Relaxed structures from a DFT study of an O vacancy near the interface of amorphous HfO2 on amorphous InGaZnO4

They can include metastable forms and reference structures, such as a clean host or a free molecule. Learned potentials proposed many of the starting structures, and made any amorphous part.

A periodic cell (Ga20Hf40In20O159Zn20, charge +1, net moment 1 μB), relaxed in r2SCAN:
259
Lattice="11 0 0 0 11 0 0 0 26.3517" pbc="T T T"
O 6.019 8.363 0.069
In 1.686 9.46 0.083
O 5.309 0.019 0.438
O 4.15 5.684 0.501
Ga 0.965 4.144 0.671
O 3.353 8.309 0.683
O 0.318 5.798 0.922
Zn 5.309 1.946 0.972
In 8.947 2.516 0.996
O 0.071 8.346 1.051
O 7.855 9.682 1.437
Zn 7.173 7.673 1.5
In 9.938 10.083 1.544
O 8.986 6.994 1.556
In 4.843 9.503 1.727
O 6.963 5.315 1.857
Zn 7.33 0.461 2.038
In 2.061 1.127 2.069
O 6.93 2.41 2.123
O 1.054 10.343 2.064
O 1.333 3.239 2.26
In 3.744 6.533 2.33
Ga 0.322 7.022 2.317
O 3.938 2.024 2.375
O 9.369 0.961 2.565
O 9.334 3.831 2.703
Ga 8.629 5.563 2.692
O 5.521 7.744 2.721
Zn 6.058 3.969 2.946
O 1.941 7.539 2.997
O 3.427 10.291 3.052
O 6.056 10.796 3.379
Zn 3.068 3.339 3.522
O 4.423 4.804 3.524
Ga 1.867 9.359 3.476
O 10.416 6.16 3.689
O 10.263 9.34 3.742
Zn 4.447 0.75 3.866
In 0.19 4.096 3.877
Zn 8.405 2.535 4.052
O 1.274 1.097 4.153
O 7.862 6.13 4.421
In 10.351 0.351 4.516
In 5.88 7.428 4.747
In 9.307 7.79 4.733
O 1.983 4.262 4.848
O 3.767 7.031 4.834
O 6.82 3.422 4.892
Ga 7.03 10.485 4.877
O 7.448 8.751 5.091
O 8.333 0.793 5.234
O 10.125 2.936 5.213
O 3.8 1.89 5.291
O 2.018 9.444 5.329
In 3.732 5.074 5.628
Ga 7.36 4.935 5.812
In 2.053 0.786 6.078
Zn 5.462 2.329 6.058
Ga 3.086 8.153 6.117
O 6.023 0.237 6.245
O 5.784 5.828 6.216
O 0.048 10.821 6.473
O 10.007 7.658 6.649
O 4.861 8.585 6.658
Zn 0.512 8.895 6.881
Ga 10.66 3.208 6.964
Ga 7.812 1.109 7.103
O 8.384 4.991 7.343
O 1.964 7.524 7.401
Ga 4.952 10.271 7.417
O 0.112 4.893 7.534
O 1.03 2.05 7.592
O 6.529 2.397 7.638
O 3.397 4.633 7.607
O 3.166 10.743 7.606
Ga 9.78 6.201 7.705
Zn 5.636 7.078 7.748
O 9.245 2.276 7.788
O 8.512 10.675 8.018
Zn 1.807 5.697 8.129
In 10.449 0.492 8.429
O 7.292 7.343 8.686
In 7.826 3.577 8.93
O 0.639 9.615 8.854
O 5.807 10.534 8.981
Zn 2.034 2.382 9.178
In 7.604 9.287 9.248
Ga 2.436 10.083 9.225
Ga 4.256 4.619 9.31
O 4.58 6.548 9.265
O 10.297 6.783 9.415
Zn 5.518 1.474 9.454
O 3.963 2.749 9.549
O 6.129 4.552 10.029
O 3.685 8.994 9.992
O 2.469 5.468 10.127
Ga 10.929 8.455 10.142
O 2.175 0.553 10.242
O 7.212 2.02 10.24
O 10.133 0.991 10.403
O 9.049 4.046 10.587
In 6.373 6.68 10.566
Ga 3.2 7.227 10.552
O 9.282 9.14 10.624
Ga 9.66 5.766 10.83
O 1.362 2.832 10.954
O 1.443 7.962 11.094
O 6.498 8.848 11.056
Ga 4.937 9.906 11.137
O 5.078 0.731 11.306
In 8.339 0.688 11.34
Zn 0.681 0.62 11.559
In 3.399 1.892 11.58
O 8.198 6.5 11.642
Zn 6.789 3.37 11.707
Ga 1.732 4.48 11.66
O 0.028 5.262 11.931
O 4.575 6.802 11.896
O 3.508 3.962 12.159
In 9.89 3.249 12.429
O 0.278 9.946 12.537
In 8.585 8.49 12.572
O 4.238 9.455 12.791
O 7.94 2.188 12.867
Ga 4.491 5.271 12.885
Ga 1.062 8.325 12.979
O 8.041 10.535 13.001
O 6.201 4.552 13.147
O 10.769 1.549 13.17
O 2.61 1.002 13.287
O 10.389 7.501 13.38
O 2.009 6.67 13.45
Zn 5.504 8.268 13.495
O 1.151 3.909 13.596
Zn 7.757 5.821 13.741
O 7.209 7.652 13.846
Zn 10.272 10.723 13.935
O 9.37 4.609 13.974
Hf 0.204 5.721 14.145
Zn 3.256 10.325 14.157
Hf 1.407 2.111 14.448
Hf 7.401 0.951 14.596
O 4.251 5.502 14.719
O 1.841 8.839 14.732
O 5.631 2.23 15.02
Hf 2.974 7.098 15.27
O 4.677 8.204 15.309
Hf 5.654 4.203 15.375
O 8.953 10.863 15.361
O 0.644 0.285 15.507
O 8.405 2.333 15.706
O 7.311 5.195 15.691
O 6.074 10.809 15.706
O 2.857 2.6 15.821
O 1.619 5.626 15.835
O 0.062 2.76 15.906
O 10.169 5.99 15.927
O 3.325 10.718 16.058
Hf 9.161 4.241 16.188
Hf 4.494 1.248 16.491
Hf 9.973 1.127 16.565
Hf 1.256 9.689 16.689
Hf 5.805 9.02 16.76
O 7.471 8.012 16.878
O 2.373 7.813 17.128
O 10.78 8.217 17.112
O 5.337 4.204 17.308
Hf 1.717 3.299 17.457
Hf 0.578 6.37 17.462
O 10.838 4.277 17.642
O 10.407 10.551 17.81
O 5.046 7.352 17.883
O 5.794 1.418 18.026
O 8.262 4.55 17.952
Hf 6.678 6.037 18.114
Hf 8.987 8.703 18.082
O 3.406 2.22 18.245
O 9.269 1.935 18.295
O 2.189 10.189 18.336
O 5.038 9.86 18.514
O 7.889 10.338 18.535
O 0.96 1.898 18.606
O 2.066 5.063 18.556
Hf 3.488 8.428 18.98
Hf 5.143 3.163 19.137
O 8.052 7.118 19.142
Hf 9.763 3.737 19.295
O 10.529 6.017 19.306
Hf 9.585 0.381 19.617
Hf 2.469 0.775 19.641
O 1.597 7.661 19.643
Hf 6.228 0.187 19.716
O 5.766 5.219 19.676
O 9.912 8.761 19.927
O 6.763 2.451 20.155
O 4.469 1.207 20.351
Hf 1.325 5.667 20.383
O 8.55 4.733 20.521
O 0.413 0.076 20.584
O 4.194 7.516 20.639
O 2.911 9.839 20.595
O 9.606 2.148 20.774
O 4.051 3.769 20.766
O 0.354 3.948 20.762
Hf 9.195 6.65 20.844
O 8.027 0.09 20.893
Hf 0.721 9.022 20.991
O 2.154 1.893 21.363
O 5.896 9.82 21.388
Hf 4.566 5.649 21.563
Hf 7.454 3.49 21.718
O 0.09 6.892 21.737
O 7.798 7.694 21.839
Hf 0.28 2.165 21.904
O 2.482 5.851 21.991
Hf 4.074 9.137 22.226
Hf 4.011 2.244 22.268
O 6.389 5.126 22.298
Hf 7.768 9.666 22.316
O 10.031 9.355 22.442
O 1.994 8.584 22.576
O 4.008 0.122 22.802
O 6.051 2.348 22.824
O 8.834 5.496 22.86
O 4.963 7.303 23.112
O 4.056 4.176 23.222
O 8.573 2.805 23.278
O 0.453 0.713 23.478
Hf 7.119 6.64 23.537
Hf 1.401 6.868 23.471
O 0.26 3.254 23.623
O 8.46 10.937 23.911
O 7.067 8.671 24.027
O 3.031 1.919 24.155
Hf 10.315 10.161 24.236
Hf 9.598 4.353 24.295
O 6.087 0.207 24.463
Hf 7.157 1.944 24.537
O 10.956 5.882 24.61
O 3.807 9.252 24.562
O 2.874 6.267 24.69
Hf 4.116 0.228 24.825
O 0.576 8.418 24.841
O 5.754 5.76 24.967
Hf 1.137 1.816 25.062
Hf 3.989 4.312 25.165
O 8.396 6.23 25.255
Hf 4.427 7.398 25.348
O 5.413 2.818 25.594
O 9.168 9.028 25.628
O 8.12 3.604 25.656
Hf 7.258 9.943 25.669
O 2.259 3.528 25.926
O 0.011 0.131 25.998
Hf 10.072 7.189 25.957
O 10.693 3.018 26.202
O 2.524 0.507 26.264
O 7.922 0.948 26.279
Zn 6.987 5.108 26.315

A periodic cell (Ga20Hf40In20O159Zn20, charge +2), relaxed in r2SCAN:
259
Lattice="11 0 0 0 11 0 0 0 26.3517" pbc="T T T"
O 6.043 8.272 0.08
In 1.705 9.363 0.198
O 5.261 10.945 0.388
Ga 0.775 4.376 0.693
O 3.387 8.188 0.751
Zn 5.339 1.898 0.934
In 8.996 2.484 0.945
O 10.424 5.686 0.956
O 0.13 8.094 1.073
O 7.642 9.752 1.522
Zn 6.985 7.62 1.688
O 7.072 5.495 1.849
In 4.772 9.579 1.833
In 9.724 9.68 1.82
In 1.926 1.065 1.946
O 1.929 5.528 1.879
O 0.783 10.355 1.873
O 6.836 2.532 2.042
Zn 7.299 0.566 2.106
O 3.786 2.079 2.135
O 1.072 3.051 2.147
Zn 2.977 3.805 2.338
Ga 0.506 6.787 2.341
O 8.794 7.527 2.406
O 9.217 0.984 2.668
O 9.24 3.789 2.688
Ga 8.782 5.629 2.679
In 3.444 6.771 2.748
O 5.3 7.786 2.892
O 3.212 10.453 2.939
Zn 6.103 4.107 2.952
O 1.736 7.876 3.219
O 5.871 10.949 3.309
O 4.302 4.749 3.371
Ga 1.536 9.683 3.643
O 10.49 5.995 3.701
Zn 4.24 0.986 3.797
In 0.117 3.922 3.823
O 10.336 9.444 3.921
Zn 8.3 2.487 3.956
O 1.264 0.697 4.131
O 7.836 6.027 4.493
In 9.199 7.773 4.616
In 10.206 0.466 4.65
O 6.774 3.361 4.846
Ga 6.765 10.447 4.841
O 3.568 6.65 4.942
In 5.806 7.26 4.867
O 7.299 8.733 5.011
O 10.082 2.66 5.155
O 8.121 0.679 5.291
O 3.734 2.163 5.318
O 1.427 3.983 5.393
In 3.469 4.492 5.525
O 2.085 9.435 5.462
Ga 7.328 4.838 5.837
O 5.49 0.117 5.967
Zn 5.506 2.159 6.04
In 2.079 0.674 6.113
Ga 2.946 7.929 6.106
O 5.705 5.637 6.223
O 9.958 7.613 6.548
O 0.02 10.835 6.521
O 4.751 8.379 6.616
Ga 0.002 3.25 6.755
Zn 0.435 8.89 6.886
Ga 8.049 1.131 7.123
Ga 4.851 10.097 7.345
O 8.356 4.965 7.351
O 1.851 7.475 7.474
O 1.153 1.989 7.596
O 6.63 2.248 7.572
O 3.366 4.553 7.606
O 9.418 2.308 7.728
O 0.064 4.838 7.693
Ga 9.773 6.178 7.659
Zn 5.599 6.909 7.724
O 3.152 10.722 7.693
Zn 1.797 5.637 8.149
O 8.612 10.698 8.11
In 10.551 0.561 8.5
O 7.256 7.312 8.633
O 5.87 10.442 8.784
In 7.938 3.506 8.886
O 0.633 9.621 8.873
Zn 2.153 2.32 9.173
In 7.616 9.245 9.188
Ga 4.301 4.537 9.274
O 4.581 6.455 9.27
Ga 2.437 10.009 9.275
Zn 5.604 1.343 9.366
O 10.233 6.802 9.395
O 4.07 2.666 9.525
O 6.199 4.504 9.967
O 3.723 8.919 9.99
O 2.475 5.415 10.139
Ga 10.918 8.439 10.128
O 7.266 1.959 10.19
O 2.236 0.487 10.29
O 10.173 1.062 10.472
In 6.405 6.637 10.528
Ga 3.212 7.155 10.545
O 9.007 4.031 10.632
O 9.287 9.173 10.626
Ga 9.692 5.738 10.816
O 1.462 2.76 10.95
O 6.536 8.815 11.027
O 1.45 7.949 11.066
O 5.151 0.615 11.224
Ga 4.949 9.802 11.169
In 8.357 0.623 11.318
Zn 0.744 0.647 11.578
In 3.516 1.831 11.56
Zn 6.886 3.384 11.637
O 8.229 6.488 11.629
Ga 1.794 4.411 11.652
O 0.062 5.19 11.902
O 4.62 6.769 11.878
O 3.608 3.911 12.11
In 9.909 3.203 12.41
In 8.608 8.477 12.556
O 0.355 9.966 12.557
O 7.979 2.159 12.845
O 4.269 9.391 12.831
Ga 4.559 5.23 12.857
Ga 1.108 8.328 12.959
O 8.106 10.522 13.026
O 6.276 4.53 13.132
O 10.858 1.574 13.217
O 2.742 1.013 13.316
O 10.437 7.48 13.325
O 2.058 6.697 13.447
Zn 5.555 8.22 13.532
O 1.292 3.937 13.577
Zn 7.827 5.8 13.687
O 7.268 7.631 13.859
Zn 10.344 10.729 13.945
O 9.448 4.589 13.966
Hf 0.27 5.713 14.104
Zn 3.3 10.314 14.176
Hf 1.512 2.138 14.43
Hf 7.492 0.969 14.601
O 4.317 5.513 14.689
O 1.887 8.842 14.758
O 5.729 2.259 15.046
Hf 3.026 7.102 15.269
Hf 5.731 4.237 15.365
O 4.744 8.187 15.359
O 9.05 10.896 15.378
O 0.751 0.312 15.528
O 8.516 2.364 15.693
O 7.396 5.208 15.663
O 6.153 10.826 15.717
O 2.961 2.627 15.818
O 1.701 5.616 15.841
O 0.187 2.811 15.903
O 10.254 6.016 15.893
O 3.42 10.707 16.084
Hf 9.226 4.279 16.174
Hf 4.567 1.266 16.477
Hf 10.089 1.176 16.559
Hf 1.334 9.704 16.703
Hf 5.85 9.06 16.782
O 7.513 8.036 16.928
O 10.835 8.246 17.131
O 2.429 7.819 17.15
O 5.434 4.311 17.322
Hf 1.797 3.356 17.426
Hf 0.64 6.395 17.438
O 10.906 4.327 17.645
O 10.475 10.59 17.823
O 5.858 1.464 18.018
O 8.337 4.628 17.96
O 5.103 7.405 17.965
Hf 6.76 6.108 18.133
Hf 9.058 8.749 18.107
O 3.483 2.282 18.238
O 9.356 2.001 18.278
O 2.272 10.198 18.365
O 1.041 1.922 18.549
O 2.136 5.122 18.562
O 5.106 9.912 18.552
O 7.96 10.386 18.557
Hf 3.566 8.469 19.034
Hf 5.218 3.225 19.096
O 8.143 7.172 19.175
Hf 9.828 3.811 19.294
O 10.625 6.085 19.326
Hf 9.648 0.45 19.596
Hf 2.527 0.833 19.604
Hf 6.295 0.247 19.716
O 5.887 5.283 19.738
O 1.708 7.734 19.727
O 10.002 8.809 19.962
O 6.832 2.504 20.114
O 4.533 1.264 20.344
Hf 1.42 5.724 20.386
O 0.476 0.151 20.574
O 8.643 4.803 20.57
O 4.121 3.848 20.716
O 0.434 4.009 20.744
O 2.979 9.922 20.65
O 9.666 2.217 20.753
O 4.312 7.609 20.756
O 8.092 0.179 20.892
Hf 9.306 6.727 20.858
Hf 0.788 9.106 21.041
O 2.22 1.974 21.311
O 5.96 9.926 21.463
Hf 4.684 5.686 21.559
Hf 7.499 3.536 21.682
O 0.182 6.979 21.769
O 7.88 7.817 21.826
Hf 0.344 2.214 21.867
O 2.573 5.924 22.023
Hf 4.064 2.291 22.198
Hf 4.134 9.272 22.258
O 6.487 5.172 22.397
Hf 7.876 9.816 22.359
O 10.063 9.495 22.511
O 2.074 8.648 22.632
O 3.982 0.247 22.828
O 6.109 2.36 22.77
O 8.976 5.68 22.897
O 4.137 4.233 23.128
O 8.629 2.903 23.236
O 5.157 7.233 23.311
O 0.558 0.789 23.417
Hf 7.294 6.799 23.456
Hf 1.48 6.928 23.472
O 0.293 3.352 23.575
O 8.524 0.139 23.917
O 7.286 8.758 24.078
O 3.07 2.141 24.177
Hf 9.63 4.374 24.315
Hf 10.359 10.358 24.334
O 6.127 0.161 24.424
Hf 7.218 1.901 24.471
O 3.927 9.322 24.533
O 0.01 5.973 24.632
Hf 4.149 0.378 24.847
O 2.873 6.283 24.817
O 0.58 8.554 24.874
Hf 1.082 1.967 25.035
Hf 3.892 4.117 25.014
O 8.308 6.339 25.305
Hf 4.454 7.48 25.305
O 5.298 2.585 25.472
O 8.046 3.611 25.592
O 5.213 5.525 25.747
Hf 7.209 9.97 25.77
O 10.874 0.594 25.882
Hf 10.084 7.262 25.878
O 9.234 9.213 25.852
O 10.595 3.248 26.055
O 2.191 3.646 26.073
O 2.455 0.415 26.156
O 7.825 0.991 26.315
Zn 7.004 5.088 26.313

A periodic cell (Ga20Hf40In20O159Zn20, charge +2), relaxed in r2SCAN:
259
Lattice="11 0 0 0 11 0 0 0 26.3517" pbc="T T T"
O 6.056 8.377 0.136
In 1.71 9.485 0.096
O 5.315 0.032 0.462
O 4.155 5.714 0.544
Ga 0.885 4.234 0.651
O 3.358 8.328 0.701
O 0.045 5.822 0.931
Zn 5.3 1.966 0.97
In 8.91 2.583 1.013
O 0.007 8.359 1.031
In 9.923 10.225 1.318
O 7.864 9.75 1.451
Zn 7.207 7.764 1.644
In 4.804 9.547 1.776
O 7.08 5.407 1.877
O 0.97 10.394 1.978
Zn 7.31 0.502 2.078
In 2.042 1.127 2.083
O 6.906 2.457 2.117
O 1.312 3.292 2.211
In 3.687 6.622 2.348
O 3.918 2.034 2.364
Ga 0.144 7.051 2.369
O 8.973 7.307 2.359
O 9.35 0.958 2.58
O 9.311 3.796 2.769
O 5.482 7.79 2.772
Zn 6.099 4.038 2.926
Ga 8.655 5.544 2.883
O 1.834 7.559 2.956
O 3.288 10.313 3.02
Zn 3.096 3.486 3.307
O 5.992 10.829 3.389
O 4.477 4.865 3.506
Ga 1.645 9.374 3.508
O 10.524 6.008 3.82
Zn 4.344 0.735 3.875
In 0.225 4.003 3.92
O 10.598 9.293 3.907
O 1.249 1.107 4.144
Zn 8.389 2.523 4.107
In 10.336 0.352 4.511
O 7.84 6.049 4.569
In 9.318 7.777 4.63
O 2.068 4.17 4.789
O 3.746 7.009 4.818
In 5.887 7.369 4.768
O 6.784 3.38 4.931
Ga 6.99 10.462 4.863
O 7.458 8.736 4.987
O 8.317 0.752 5.226
O 10.13 2.861 5.242
O 3.801 1.781 5.374
O 2.073 9.486 5.35
In 3.714 5.055 5.632
Ga 7.305 4.865 5.908
In 2.044 0.734 6.082
Zn 5.448 2.255 6.091
Ga 3.08 8.146 6.095
O 6.053 0.18 6.285
O 5.729 5.785 6.256
O 0.036 10.816 6.471
O 9.967 7.637 6.594
O 4.865 8.555 6.646
Zn 0.485 8.87 6.825
Ga 10.65 3.163 6.995
Ga 7.805 1.057 7.115
O 8.369 4.951 7.399
O 1.942 7.488 7.351
Ga 4.943 10.232 7.439
O 0.106 4.867 7.49
O 1.029 2.018 7.601
O 6.536 2.366 7.647
O 3.378 4.608 7.607
O 3.17 10.719 7.635
Ga 9.777 6.183 7.658
O 9.234 2.232 7.801
Zn 5.602 7.064 7.77
O 8.518 10.631 8.023
Zn 1.792 5.683 8.13
In 10.452 0.449 8.434
O 7.263 7.327 8.688
O 0.639 9.577 8.827
In 7.829 3.534 8.96
O 5.808 10.507 8.995
Zn 2.037 2.348 9.179
Ga 2.425 10.052 9.238
Ga 4.242 4.595 9.316
O 4.564 6.515 9.278
In 7.602 9.261 9.262
O 10.293 6.751 9.379
Zn 5.513 1.448 9.468
O 3.963 2.726 9.543
O 6.126 4.527 10.037
O 3.687 8.965 9.988
O 2.445 5.454 10.12
Ga 10.925 8.419 10.113
O 2.165 0.526 10.247
O 7.203 1.992 10.262
O 10.135 0.966 10.398
O 9.059 4.024 10.594
In 6.367 6.656 10.576
Ga 3.19 7.206 10.564
O 9.29 9.111 10.616
Ga 9.66 5.75 10.813
O 1.37 2.812 10.953
O 1.434 7.96 11.084
O 6.5 8.833 11.068
Ga 4.933 9.885 11.139
O 5.062 0.711 11.309
In 8.358 0.689 11.362
Zn 0.678 0.62 11.567
In 3.393 1.882 11.582
O 8.203 6.488 11.632
Zn 6.772 3.361 11.723
Ga 1.725 4.464 11.659
O 0.025 5.261 11.926
O 4.57 6.79 11.896
O 3.514 3.96 12.139
In 9.883 3.262 12.455
In 8.595 8.484 12.57
O 0.275 9.955 12.551
O 4.231 9.44 12.792
O 7.937 2.194 12.879
Ga 4.483 5.264 12.895
Ga 1.063 8.336 12.976
O 8.063 10.533 13.014
O 10.767 1.559 13.174
O 6.201 4.558 13.157
O 2.614 1.008 13.297
O 2.014 6.687 13.446
O 10.393 7.504 13.376
Zn 5.511 8.268 13.498
O 1.161 3.918 13.59
Zn 7.762 5.823 13.743
O 7.216 7.652 13.841
Zn 10.268 10.729 13.947
O 9.376 4.622 13.989
Hf 0.213 5.733 14.143
Zn 3.264 10.331 14.156
Hf 1.413 2.12 14.454
Hf 7.409 0.974 14.613
O 4.252 5.516 14.724
O 1.846 8.856 14.733
O 5.639 2.258 15.043
Hf 2.98 7.122 15.268
O 4.691 8.217 15.316
Hf 5.663 4.231 15.392
O 8.956 10.886 15.381
O 0.649 0.311 15.512
O 8.413 2.361 15.716
O 7.324 5.218 15.703
O 6.075 10.835 15.712
O 2.863 2.615 15.826
O 1.626 5.649 15.832
O 0.072 2.79 15.911
O 10.177 6.014 15.926
O 3.33 10.733 16.059
Hf 9.169 4.267 16.203
Hf 4.499 1.267 16.499
Hf 9.983 1.158 16.572
Hf 1.278 9.72 16.692
Hf 5.816 9.047 16.76
O 7.484 8.042 16.888
O 2.385 7.841 17.13
O 10.79 8.252 17.11
O 5.352 4.265 17.328
Hf 1.728 3.33 17.458
Hf 0.584 6.402 17.451
O 10.849 4.311 17.651
O 10.424 10.588 17.824
O 5.061 7.396 17.901
O 5.814 1.466 18.027
O 8.277 4.597 17.979
Hf 6.697 6.085 18.122
Hf 9.004 8.747 18.082
O 3.426 2.26 18.249
O 9.293 1.986 18.3
O 2.204 10.225 18.344
O 2.082 5.102 18.55
O 5.053 9.912 18.509
O 7.91 10.384 18.535
O 0.983 1.932 18.615
Hf 3.51 8.472 18.985
Hf 5.162 3.208 19.139
O 8.073 7.167 19.154
Hf 9.773 3.796 19.31
O 10.55 6.062 19.31
Hf 9.602 0.433 19.618
Hf 2.495 0.818 19.644
Hf 6.247 0.237 19.705
O 5.797 5.269 19.698
O 1.627 7.709 19.653
O 9.938 8.788 19.932
O 6.79 2.506 20.151
O 4.497 1.257 20.358
Hf 1.348 5.71 20.366
O 0.429 0.125 20.593
O 8.602 4.801 20.585
O 2.937 9.89 20.6
O 4.224 7.573 20.652
O 9.619 2.2 20.78
O 4.085 3.817 20.778
O 0.385 3.992 20.759
O 8.041 0.133 20.889
Hf 9.22 6.737 20.852
Hf 0.751 9.07 20.982
O 2.185 1.942 21.363
O 5.907 9.879 21.398
Hf 4.611 5.7 21.562
Hf 7.467 3.537 21.72
O 0.124 6.946 21.738
Hf 0.307 2.217 21.887
O 7.797 7.748 21.855
O 2.52 5.887 21.976
Hf 4.099 9.187 22.232
Hf 4.031 2.3 22.275
O 6.422 5.177 22.321
Hf 7.764 9.725 22.319
O 10.027 9.402 22.441
O 2.031 8.635 22.569
O 4.008 0.176 22.823
O 6.075 2.385 22.831
O 8.851 5.598 22.961
O 4.993 7.356 23.129
O 4.085 4.231 23.236
O 8.596 2.877 23.287
Hf 1.476 6.904 23.429
O 0.498 0.773 23.462
O 0.275 3.3 23.62
Hf 7.141 6.696 23.565
O 8.461 0.041 23.88
O 7.093 8.727 24.058
O 3.052 2.001 24.183
Hf 10.309 10.272 24.192
Hf 9.63 4.378 24.324
O 6.095 0.251 24.491
Hf 7.179 1.983 24.536
O 0.034 5.927 24.571
O 3.834 9.295 24.595
O 2.913 6.318 24.705
Hf 4.121 0.283 24.836
O 0.611 8.508 24.804
O 5.785 5.808 24.996
Hf 1.148 1.891 25.057
Hf 3.991 4.349 25.178
O 8.453 6.358 25.389
Hf 4.462 7.442 25.375
O 5.404 2.841 25.604
O 9.203 9.151 25.638
O 8.102 3.664 25.657
Hf 7.233 9.978 25.699
Hf 10.192 7.283 25.831
O 2.211 3.636 25.923
O 10.984 0.254 25.961
O 10.644 3.091 26.175
O 2.515 0.538 26.258
O 7.943 0.989 26.295
Zn 7.023 5.191 26.341
